Relaxed point defects in Al4SiC4 (Pnma)

Each is one defect in a periodic cell, named by the atoms that it adds and removes. Nearby atoms may have rearranged, and its site needn't be the most stable one. Unless it was free, the lattice is the bulk crystal's, which may come from another functional.

One interstitial Si atom (Al64C64Si17, charge +3, atomic moments summing to 0.4 μB), relaxed in r2SCAN:
145
Lattice="0 6.5269 -5.6898 0 -6.5269 -5.6898 -21.6514 0 0" pbc="T T T"
Si -18.231 0.821 -9.958
C -16.341 0.822 -9.964
Al -14.264 0.829 -9.93
C -5.442 0.846 -9.934
Al -3.266 0.831 -9.926
C -0.073 0.828 -9.944
C -10.916 0.852 -9.936
Si -7.256 1.012 -9.883
C -7.965 -0.807 -9.135
C -7.943 2.52 -9.051
Al -10.015 -0.807 -8.974
Al -5.156 -0.808 -9.008
Al -0.999 -0.808 -8.959
Al -9.906 2.463 -9.034
Al -5.136 2.493 -8.991
Al -0.996 2.473 -8.972
C -2.96 -0.808 -8.912
C -2.952 2.474 -8.921
Al -20.611 -2.44 -8.079
C -18.699 -2.441 -8.134
Al -16.394 -2.44 -8.067
Al -20.611 0.825 -8.078
C -18.699 0.826 -8.134
Al -16.392 0.824 -8.067
Al -11.86 -2.474 -8.013
C -13.772 -2.439 -7.981
C -13.773 0.824 -7.982
Al -11.861 0.86 -8.013
Al -18.268 -4.071 -7.089
C -16.197 -4.072 -7.118
Si -14.308 -4.071 -7.11
C -10.83 -4.066 -7.104
Al -7.392 -4.131 -7.119
C -5.328 -4.086 -7.098
C -0.002 -4.078 -7.113
Si -3.397 -4.032 -7.104
C -21.634 -0.808 -7.116
Al -18.271 -0.807 -7.097
C -16.194 -0.808 -7.118
Si -14.302 -0.808 -7.101
C -10.808 -0.807 -7.095
Al -7.439 -0.807 -7.127
C -5.351 -0.808 -7.12
Si -3.429 -0.808 -7.088
Si -3.398 2.416 -7.105
Al -18.267 2.456 -7.088
C -16.197 2.456 -7.117
Si -14.308 2.456 -7.111
C -10.832 2.451 -7.103
Al -7.393 2.515 -7.118
C -5.329 2.47 -7.098
C -0.003 2.463 -7.113
C -2.931 -5.699 -6.219
Al -0.96 -5.696 -6.185
Al -9.995 -5.647 -6.155
Al -5.554 -2.443 -6.163
C -2.879 -2.431 -6.243
Al -0.936 -2.433 -6.191
Al -5.552 0.826 -6.163
C -2.88 0.815 -6.243
Al -0.936 0.817 -6.191
Al -9.995 4.032 -6.155
C -2.932 4.084 -6.219
Al -0.961 4.081 -6.186
Al -5.165 -5.706 -6.132
C -7.857 -2.475 -6.106
Al -9.826 -2.448 -6.133
Al -9.827 0.833 -6.132
C -7.858 0.86 -6.106
Al -5.165 4.09 -6.132
C -7.945 -5.78 -6.025
C -7.945 4.165 -6.025
C -13.842 -4.067 -5.286
C -13.809 -0.807 -5.287
C -13.844 2.452 -5.285
C -13.841 5.719 -5.287
Al -20.683 -4.073 -5.184
Al -16.146 -4.072 -5.221
Al -11.934 -4.032 -5.203
Al -20.665 -0.807 -5.184
Al -16.197 -0.808 -5.224
Al -11.888 -0.807 -5.238
Al -11.936 2.417 -5.202
Al -20.684 2.457 -5.183
Al -16.139 2.458 -5.221
Al -20.698 5.719 -5.183
Al -16.116 5.719 -5.22
Al -11.93 5.72 -5.224
Si -8.449 5.719 -5.217
C -18.769 -4.072 -5.142
C -18.752 -0.807 -5.143
C -18.771 2.457 -5.142
C -18.783 5.72 -5.14
Si -18.231 -2.444 -4.261
C -16.342 -2.441 -4.272
Al -14.278 -2.428 -4.251
C -10.861 -2.438 -4.275
Si -7.373 -2.415 -4.272
C -5.466 -2.435 -4.266
Al -3.331 -2.441 -4.317
C -0.046 -2.436 -4.258
Si -18.231 0.831 -4.262
C -16.342 0.826 -4.273
C -10.861 0.823 -4.275
Si -7.373 0.799 -4.272
C -5.466 0.819 -4.266
Al -3.33 0.826 -4.317
C -0.047 0.821 -4.258
Si -18.23 4.091 -4.269
C -16.341 4.09 -4.274
C -0.073 4.084 -4.255
Al -14.278 0.812 -4.25
Si -7.256 3.9 -4.193
Al -14.263 4.084 -4.239
C -10.916 4.06 -4.246
C -5.443 4.064 -4.244
Al -3.266 4.08 -4.237
C -7.945 -0.808 -3.422
Al -5.123 -0.808 -3.354
C -7.942 2.391 -3.362
Al -9.899 -0.808 -3.337
C -2.946 -0.808 -3.265
Al -0.993 -0.808 -3.308
Al -9.906 2.449 -3.344
Al -5.135 2.418 -3.301
Al -0.996 2.439 -3.282
C -2.952 2.437 -3.231
Al -20.613 -2.438 -2.38
C -18.7 -2.437 -2.439
Al -16.395 -2.439 -2.375
Al -11.865 -2.427 -2.382
Al -20.613 0.822 -2.38
C -18.7 0.822 -2.439
Al -16.397 0.823 -2.376
Al -11.865 0.812 -2.382
C -13.775 -2.442 -2.303
C -13.774 0.827 -2.302
Al -7.22 -0.807 -1.612
Si -3.353 -0.808 -1.458
Al -18.267 -0.808 -1.392
C -16.195 -0.808 -1.427
Si -14.304 -0.807 -1.426
C -10.861 -0.807 -1.439
C -5.28 -0.808 -1.43
C -0.024 -0.808 -1.422

C in place of one Al atom (Al63C65Si16, charge +1), loosely relaxed in r2SCAN:
144
Lattice="0 6.5269 -5.6898 0 -6.5269 -5.6898 -21.6514 0 0" pbc="T T T"
C -10.834 0.814 -9.976
Si -7.385 0.815 -9.953
Al -3.395 0.815 -9.98
C -0.064 0.815 -9.967
Si -18.297 0.814 -9.86
Al -14.106 0.815 -9.898
C -5.488 0.815 -9.947
C -16.309 0.816 -9.589
Al -9.843 -0.841 -9.051
C -7.922 -0.819 -9.079
C -7.922 2.448 -9.08
Al -9.843 2.469 -9.052
Al -5.269 -0.817 -8.999
Al -1.059 -0.844 -9.001
Al -5.267 2.447 -8.999
Al -1.059 2.473 -9
C -2.984 -0.82 -8.932
C -2.984 2.449 -8.933
Al -20.615 -2.44 -8.082
C -18.651 -2.437 -8.138
Al -16.388 -2.384 -8.097
Al -20.774 0.815 -8.088
C -18.898 0.816 -8.144
C -16.23 0.814 -8.089
C -13.752 -2.44 -7.994
Al -11.797 -2.447 -8.034
C -13.573 0.814 -8.004
Al -11.676 0.814 -8.037
C -16.149 -0.493 -7.339
C -16.148 2.122 -7.341
Si -14.17 -0.759 -7.164
Al -18.343 -0.737 -7.154
Al -18.34 2.367 -7.152
Si -14.168 2.387 -7.166
C -21.599 -4.079 -7.118
Al -18.252 -4.073 -7.081
Si -14.277 -4.071 -7.09
C -10.82 -4.078 -7.105
Al -7.432 -4.081 -7.136
C -5.34 -4.08 -7.102
Si -3.44 -4.082 -7.104
C -16.171 -4.047 -7.063
C -10.78 -0.828 -7.103
Al -7.43 -0.817 -7.133
C -5.342 -0.818 -7.1
Si -3.444 -0.821 -7.103
C -0.006 -0.83 -7.115
Al -7.429 2.447 -7.133
C -5.341 2.448 -7.1
C -10.78 2.457 -7.104
Si -3.443 2.45 -7.103
C -0.006 2.46 -7.115
Al -5.558 -5.712 -6.155
C -2.899 -5.712 -6.237
Al -0.971 -5.712 -6.187
C -2.899 -2.454 -6.231
Al -0.97 -2.452 -6.197
Al -9.785 -2.446 -6.151
Al -5.559 -2.45 -6.153
Al -5.551 0.815 -6.15
C -2.912 0.815 -6.229
Al -0.992 0.814 -6.166
Al -9.786 4.074 -6.151
Al -5.557 4.08 -6.153
C -2.899 4.084 -6.23
Al -0.971 4.082 -6.197
Al -9.788 -5.712 -6.141
C -7.857 -5.712 -6.091
C -7.855 -2.451 -6.087
Al -9.772 0.814 -6.118
C -7.848 0.815 -6.084
C -7.855 4.08 -6.087
C -13.806 -4.082 -5.271
C -13.81 -0.804 -5.326
Al -11.854 -0.814 -5.254
Al -16.105 -0.746 -5.324
Al -16.096 2.375 -5.325
C -13.812 2.433 -5.327
Al -11.855 2.443 -5.255
C -13.807 5.711 -5.271
Al -20.68 -4.09 -5.18
Al -11.849 -4.078 -5.236
Al -20.691 -0.813 -5.201
C -18.739 -0.807 -5.176
Al -20.692 2.443 -5.201
C -18.741 2.439 -5.175
Al -20.681 5.719 -5.181
Al -11.85 5.707 -5.236
C -18.724 -4.094 -5.13
Al -16.125 -4.103 -5.121
C -18.725 5.723 -5.132
Al -16.124 5.734 -5.119
Si -18.21 -2.427 -4.289
C -16.311 -2.383 -4.324
Al -14.234 -2.421 -4.268
C -10.875 -2.444 -4.279
Si -7.386 -2.446 -4.261
C -5.489 -2.445 -4.255
Al -3.4 -2.446 -4.29
C -0.005 -2.449 -4.259
Si -18.208 0.816 -4.273
C -16.308 0.816 -4.269
C -10.88 0.815 -4.278
Si -7.389 0.815 -4.255
C -5.49 0.815 -4.251
Al -3.395 0.815 -4.283
C -0.013 0.815 -4.26
C -16.311 4.012 -4.326
Si -18.21 4.058 -4.29
Al -14.233 4.051 -4.266
C -10.876 4.074 -4.279
Si -7.386 4.076 -4.261
C -5.489 4.075 -4.255
Al -3.4 4.075 -4.29
C -0.006 4.079 -4.259
Al -14.226 0.813 -4.237
C -7.943 -0.817 -3.388
C -7.943 2.447 -3.389
Al -9.873 -0.816 -3.346
Al -5.267 -0.817 -3.307
Al -1.025 -0.816 -3.292
Al -9.873 2.445 -3.348
Al -5.267 2.447 -3.307
Al -1.025 2.446 -3.291
C -2.962 -0.818 -3.242
C -2.962 2.447 -3.241
Al -20.615 -2.457 -2.392
C -18.651 -2.462 -2.448
Al -16.382 -2.512 -2.405
Al -20.613 0.815 -2.388
C -18.664 0.816 -2.446
Al -16.377 0.815 -2.36
C -13.753 -2.457 -2.304
Al -11.797 -2.45 -2.345
C -13.747 0.815 -2.285
Al -11.804 0.815 -2.331
C -21.6 -0.818 -1.429
Al -18.252 -0.825 -1.393
C -16.171 -0.849 -1.37
Si -14.277 -0.825 -1.401
C -10.821 -0.819 -1.414
Al -7.433 -0.817 -1.446
C -5.34 -0.817 -1.412
Si -3.44 -0.815 -1.415

Al in place of one C atom (Al65C63Si16, charge -1), loosely relaxed in r2SCAN:
144
Lattice="0 6.5269 -5.6898 0 -6.5269 -5.6898 -21.6514 0 0" pbc="T T T"
Si -18.258 0.815 -9.958
C -16.328 0.816 -9.966
C -10.864 0.816 -9.964
Si -7.371 0.816 -9.96
Al -14.247 0.816 -9.947
C -5.487 0.816 -9.936
Al -3.136 0.815 -9.949
Al -0.213 0.816 -9.93
C -7.953 -0.813 -9.08
C -7.952 2.444 -9.08
Al -9.872 -0.813 -9.041
Al -5.184 -0.799 -8.996
Al -9.872 2.444 -9.042
Al -5.184 2.43 -8.996
C -3.033 -0.871 -8.89
C -3.032 2.502 -8.891
Al -1.092 -1.046 -8.828
Al -1.092 2.678 -8.829
Al -20.611 -2.449 -8.108
C -18.668 -2.443 -8.146
Al -16.354 -2.445 -8.075
C -18.634 0.815 -8.102
Al -16.431 0.815 -8.067
C -13.723 -2.447 -7.996
Al -11.793 -2.449 -8.031
C -13.715 0.815 -8.001
Al -11.791 0.816 -8.037
Al -20.58 0.814 -7.938
C -21.61 -4.047 -7.224
Al -18.245 -4.077 -7.123
C -16.154 -4.081 -7.133
Si -14.263 -4.08 -7.108
C -10.804 -4.077 -7.107
Al -7.432 -4.109 -7.115
C -5.354 -4.071 -7.104
Si -3.454 -4.061 -7.132
Al -18.242 -0.832 -7.078
C -16.15 -0.816 -7.125
Si -14.257 -0.809 -7.13
C -10.803 -0.817 -7.102
Al -7.442 -0.818 -7.148
C -5.361 -0.816 -7.087
Si -3.465 -0.825 -7.068
C -16.15 2.447 -7.126
Si -14.256 2.44 -7.13
C -10.802 2.449 -7.103
Al -7.442 2.449 -7.147
C -5.361 2.447 -7.087
Al -18.243 2.463 -7.078
Si -3.465 2.457 -7.07
C -21.614 -0.87 -7.028
C -21.613 2.5 -7.027
C -2.962 -5.711 -6.287
C -2.892 -2.461 -6.227
C -2.9 0.816 -6.227
Al -0.96 0.817 -6.182
C -2.891 4.091 -6.227
Al -0.952 4.106 -6.15
Al -9.808 -5.711 -6.135
C -7.891 -5.711 -6.076
Al -5.388 -5.711 -6.13
Al -9.791 -2.452 -6.142
C -7.858 -2.452 -6.086
Al -0.952 -2.475 -6.15
Al -5.611 -2.449 -6.149
Al -9.8 0.816 -6.143
C -7.867 0.816 -6.089
Al -5.599 0.816 -6.149
Al -9.791 4.083 -6.143
C -7.857 4.083 -6.086
Al -5.611 4.08 -6.148
C -13.784 -4.085 -5.295
Al -20.644 -3.981 -5.276
C -13.794 -0.818 -5.295
C -13.794 2.449 -5.295
Al -20.645 5.612 -5.275
C -13.785 5.716 -5.295
Al -16.194 -4.078 -5.233
Al -11.858 -4.083 -5.239
C -18.695 -4.049 -5.174
Al -20.697 -0.819 -5.17
Al -16.052 -0.814 -5.231
Al -11.859 -0.821 -5.24
Al -16.052 2.445 -5.231
Al -20.696 2.451 -5.169
Al -11.858 2.452 -5.24
C -18.696 5.681 -5.175
Al -16.191 5.709 -5.233
Al -11.859 5.714 -5.239
C -18.752 -0.813 -5.144
C -18.751 2.444 -5.143
Al -14.218 -2.466 -4.256
C -5.503 -2.459 -4.252
Si -18.195 -2.427 -4.275
C -16.295 -2.438 -4.28
C -10.857 -2.445 -4.277
Al -3.423 -2.428 -4.298
C -0.02 -2.398 -4.256
Si -18.198 0.815 -4.288
C -16.297 0.816 -4.288
C -10.856 0.816 -4.276
Si -7.403 0.816 -4.26
C -5.502 0.816 -4.253
Al -3.406 0.816 -4.284
C -0.02 0.816 -4.271
C -0.019 4.029 -4.256
Si -18.194 4.059 -4.275
C -16.295 4.069 -4.28
Al -14.218 4.097 -4.256
C -10.857 4.076 -4.277
C -5.503 4.09 -4.251
Al -3.422 4.06 -4.298
Si -7.397 -2.463 -4.249
Al -14.201 0.816 -4.244
Si -7.397 4.094 -4.248
C -7.931 -0.816 -3.381
C -7.931 2.447 -3.381
Al -9.861 -0.817 -3.344
Al -5.316 -0.82 -3.31
C -2.962 -0.815 -3.256
Al -1.009 -0.81 -3.341
Al -9.861 2.448 -3.345
C -2.963 2.446 -3.256
Al -1.009 2.442 -3.341
Al -5.316 2.451 -3.31
C -18.669 -2.454 -2.457
C -18.662 0.815 -2.462
Al -16.354 -2.451 -2.385
Al -20.612 -2.447 -2.417
Al -20.601 0.816 -2.444
Al -16.364 0.815 -2.392
C -13.723 -2.449 -2.306
Al -11.793 -2.446 -2.341
C -13.719 0.816 -2.3
Al -11.79 0.815 -2.341
C -21.61 -0.849 -1.535
Al -18.245 -0.82 -1.433
C -16.153 -0.815 -1.442
Si -14.262 -0.816 -1.418
C -10.804 -0.819 -1.416
Al -7.432 -0.786 -1.426
C -5.354 -0.825 -1.414
Si -3.454 -0.835 -1.442
Al -1.002 0.816 -0.751

Si in place of one Al atom (Al127C128Si33, charge +1), relaxed in r2SCAN:
288
Lattice="0 13.0538 0 0 6.5269 -11.3796 -21.6514 0 0" pbc="T T T"
C -13.796 8.968 -10.978
C -13.788 12.235 -10.983
C -13.789 15.499 -10.983
C -13.796 18.766 -10.977
Al -20.692 8.98 -10.882
Al -16.054 8.967 -10.895
Al -11.847 8.975 -10.933
Al -20.683 12.239 -10.878
Al -16.076 12.238 -10.919
Al -11.847 12.239 -10.934
Al -20.683 15.5 -10.879
Al -16.077 15.499 -10.919
Al -11.847 15.499 -10.934
Al -20.693 18.759 -10.883
Al -16.054 18.77 -10.895
Al -11.847 18.764 -10.933
C -18.757 8.97 -10.835
C -18.748 12.235 -10.835
C -18.748 15.501 -10.836
C -18.758 18.765 -10.835
Si -18.242 7.342 -10.005
C -10.843 7.343 -9.971
Si -7.378 7.344 -9.953
Al -3.383 7.343 -9.982
Si -18.205 10.608 -9.97
C -16.306 10.605 -9.972
C -10.853 10.605 -9.967
Si -7.379 10.608 -9.953
Al -3.383 10.606 -9.982
C -0.02 10.607 -9.951
Si -18.203 13.869 -9.966
C -16.303 13.869 -9.969
C -10.85 13.87 -9.969
Si -7.38 13.87 -9.952
Al -3.385 13.87 -9.983
C -0.018 13.87 -9.95
Si -18.205 17.13 -9.972
C -16.307 17.134 -9.972
C -10.852 17.134 -9.968
Si -7.378 17.133 -9.953
Al -3.383 17.135 -9.982
C -0.019 17.132 -9.951
C -16.317 7.343 -9.869
Al -14.164 7.342 -9.915
C -5.477 7.343 -9.947
C -0.001 7.343 -9.94
Al -14.202 10.61 -9.937
C -5.479 10.606 -9.947
Al -14.207 13.869 -9.937
C -5.48 13.869 -9.947
Al -14.203 17.128 -9.936
C -5.479 17.133 -9.947
C -7.918 5.713 -9.084
C -7.919 8.977 -9.084
C -7.924 12.24 -9.084
C -7.924 15.503 -9.084
Al -9.848 5.705 -9.046
Al -5.257 5.712 -9
Al -1.023 5.713 -8.985
Al -9.848 8.981 -9.047
Al -5.257 8.975 -9
Al -1.023 8.973 -8.985
Al -9.856 12.239 -9.042
Al -5.255 12.238 -9.001
Al -1.029 12.242 -8.989
Al -9.856 15.5 -9.043
Al -5.255 15.502 -9
Al -1.029 15.498 -8.988
C -2.959 5.714 -8.936
C -2.959 8.976 -8.936
C -2.964 12.24 -8.937
C -2.964 15.503 -8.937
Al -20.602 7.343 -8.082
C -18.615 7.341 -8.13
Si -16.567 7.342 -8.068
Al -20.621 10.618 -8.093
C -18.678 10.606 -8.142
Al -16.375 10.585 -8.078
Al -20.609 13.869 -8.088
C -18.668 13.867 -8.136
Al -16.375 13.869 -8.069
Al -20.62 17.121 -8.094
C -18.677 17.129 -8.142
Al -16.38 17.153 -8.079
C -13.665 7.341 -7.992
Al -11.74 7.342 -8.031
C -13.722 10.596 -7.988
Al -11.779 10.604 -8.032
C -13.717 13.868 -7.989
Al -11.78 13.87 -8.033
C -13.721 17.14 -7.988
Al -11.779 17.135 -8.032
C -16.168 5.805 -7.182
C -16.167 8.881 -7.182
C -21.593 5.716 -7.126
Al -18.307 5.675 -7.071
Si -14.224 5.736 -7.139
C -10.783 5.709 -7.105
Al -7.427 5.711 -7.138
C -5.329 5.711 -7.102
Si -3.429 5.713 -7.107
Si -14.223 8.948 -7.14
C -21.593 8.969 -7.126
Al -18.305 9.011 -7.07
C -10.783 8.978 -7.105
Al -7.427 8.976 -7.137
C -5.329 8.974 -7.102
Si -3.429 8.974 -7.107
C -21.611 12.24 -7.123
Al -18.253 12.237 -7.092
C -16.157 12.221 -7.127
Si -14.255 12.235 -7.118
C -10.795 12.237 -7.108
Al -7.428 12.239 -7.138
C -5.33 12.237 -7.102
Si -3.43 12.238 -7.107
C -21.611 15.5 -7.124
Al -18.254 15.501 -7.091
C -16.158 15.519 -7.127
Si -14.255 15.504 -7.119
C -10.795 15.503 -7.108
Al -7.428 15.502 -7.138
C -5.33 15.502 -7.102
Si -3.43 15.503 -7.108
Al -5.559 4.08 -6.156
C -2.881 4.083 -6.24
Al -0.95 4.076 -6.195
Al -5.558 7.343 -6.155
C -2.881 7.344 -6.239
Al -0.951 7.343 -6.197
Al -5.559 10.607 -6.156
C -2.881 10.606 -6.24
Al -0.95 10.61 -6.195
Al -5.557 13.87 -6.156
C -2.887 13.872 -6.239
Al -0.956 13.87 -6.196
Al -9.782 4.08 -6.143
C -7.846 4.081 -6.092
Al -9.778 7.344 -6.135
C -7.843 7.345 -6.091
Al -9.782 10.607 -6.142
C -7.846 10.609 -6.091
Al -9.786 13.87 -6.143
C -7.849 13.872 -6.092
C -13.801 5.711 -5.305
C -13.801 8.97 -5.304
C -13.79 12.235 -5.292
C -13.79 15.5 -5.292
Al -20.691 5.711 -5.174
Al -16.069 5.726 -5.246
Al -11.851 5.71 -5.248
Al -20.691 8.975 -5.175
Al -16.066 8.96 -5.246
Al -11.851 8.975 -5.248
Al -20.679 12.24 -5.185
Al -16.077 12.237 -5.227
Al -11.848 12.238 -5.244
Al -20.679 15.5 -5.186
Al -16.076 15.502 -5.227
Al -11.848 15.501 -5.243
C -18.755 5.711 -5.139
C -18.756 8.972 -5.139
C -18.745 12.235 -5.145
C -18.745 15.501 -5.146
Si -18.207 4.078 -4.275
C -16.306 4.091 -4.295
Al -14.208 4.08 -4.25
C -10.854 4.082 -4.28
Si -7.38 4.08 -4.262
C -5.479 4.079 -4.258
Al -3.383 4.08 -4.294
C -0.019 4.079 -4.26
Si -18.206 7.343 -4.271
C -16.307 7.343 -4.285
C -10.855 7.343 -4.283
Si -7.379 7.344 -4.261
C -5.479 7.343 -4.257
Al -3.384 7.343 -4.294
C -0.021 7.343 -4.258
Si -18.207 10.606 -4.275
C -16.306 10.595 -4.295
C -10.854 10.604 -4.28
Si -7.38 10.607 -4.262
C -5.48 10.606 -4.258
Al -3.383 10.606 -4.294
C -0.019 10.608 -4.259
Si -18.206 13.869 -4.277
C -16.304 13.87 -4.28
C -10.85 13.87 -4.279
Si -7.381 13.87 -4.262
C -5.481 13.87 -4.258
Al -3.383 13.87 -4.293
C -0.016 13.87 -4.26
Al -14.206 7.342 -4.244
Al -14.208 10.605 -4.25
Al -14.204 13.869 -4.246
Al -9.857 2.449 -3.352
C -7.926 2.45 -3.394
Al -9.857 5.711 -3.353
C -7.926 5.713 -3.395
Al -9.857 8.976 -3.352
C -7.926 8.976 -3.395
Al -9.857 12.237 -3.353
C -7.926 12.24 -3.394
Al -5.255 2.448 -3.311
Al -1.028 2.448 -3.298
Al -5.255 5.712 -3.311
Al -1.03 5.711 -3.292
Al -5.255 8.975 -3.311
Al -1.03 8.975 -3.293
Al -5.255 12.238 -3.311
Al -1.028 12.24 -3.298
C -2.964 2.45 -3.246
C -2.965 5.714 -3.247
C -2.965 8.976 -3.247
C -2.964 12.24 -3.246
Al -20.611 4.079 -2.397
C -18.669 4.074 -2.447
Al -16.376 4.075 -2.385
Al -20.612 7.342 -2.395
C -18.672 7.34 -2.446
Al -16.379 7.342 -2.384
Al -20.611 10.606 -2.397
C -18.669 10.607 -2.447
Al -16.377 10.609 -2.385
Al -20.61 13.869 -2.399
C -18.67 13.867 -2.447
Al -16.381 13.869 -2.38
C -13.717 4.076 -2.302
Al -11.78 4.079 -2.343
C -13.711 7.341 -2.302
Al -11.776 7.343 -2.343
C -13.716 10.606 -2.302
Al -11.78 10.606 -2.343
C -13.712 13.868 -2.299
Al -11.777 13.87 -2.343
C -21.613 2.448 -1.433
Al -18.254 2.445 -1.401
C -16.159 2.441 -1.418
Si -14.256 2.444 -1.433
C -10.794 2.448 -1.414
Al -7.428 2.449 -1.449
C -5.331 2.447 -1.413
Si -3.43 2.448 -1.416
C -21.612 5.711 -1.433
Al -18.251 5.708 -1.402
C -16.156 5.709 -1.438
Si -14.256 5.71 -1.433
C -10.792 5.711 -1.417
Al -7.428 5.712 -1.449
C -5.332 5.711 -1.413
Si -3.432 5.712 -1.417
C -21.612 8.974 -1.433
Al -18.251 8.976 -1.403
C -16.156 8.976 -1.438
Si -14.257 8.974 -1.433
C -10.792 8.975 -1.417
Al -7.428 8.976 -1.449
C -5.332 8.974 -1.413
Si -3.432 8.975 -1.417
C -21.613 12.237 -1.433
Al -18.254 12.238 -1.401
C -16.159 12.245 -1.418
Si -14.255 12.24 -1.433
C -10.794 12.238 -1.415
Al -7.428 12.238 -1.449
C -5.331 12.238 -1.412
Si -3.43 12.238 -1.416
Al -9.781 0.816 -0.452
Al -5.558 0.817 -0.466
C -2.883 0.818 -0.547
Al -0.952 0.816 -0.511
Al -9.784 4.081 -0.454
Al -5.556 4.08 -0.466
C -2.888 4.082 -0.549
Al -0.958 4.083 -0.508
Al -9.783 7.343 -0.453
Al -5.559 7.343 -0.466
C -2.887 7.344 -0.549
Al -0.956 7.343 -0.506
Al -9.784 10.606 -0.454
Al -5.556 10.607 -0.466
C -2.888 10.607 -0.549
Al -0.958 10.602 -0.508
C -7.845 0.818 -0.403
C -7.848 4.082 -0.402
C -7.847 7.345 -0.402
C -7.847 10.609 -0.402
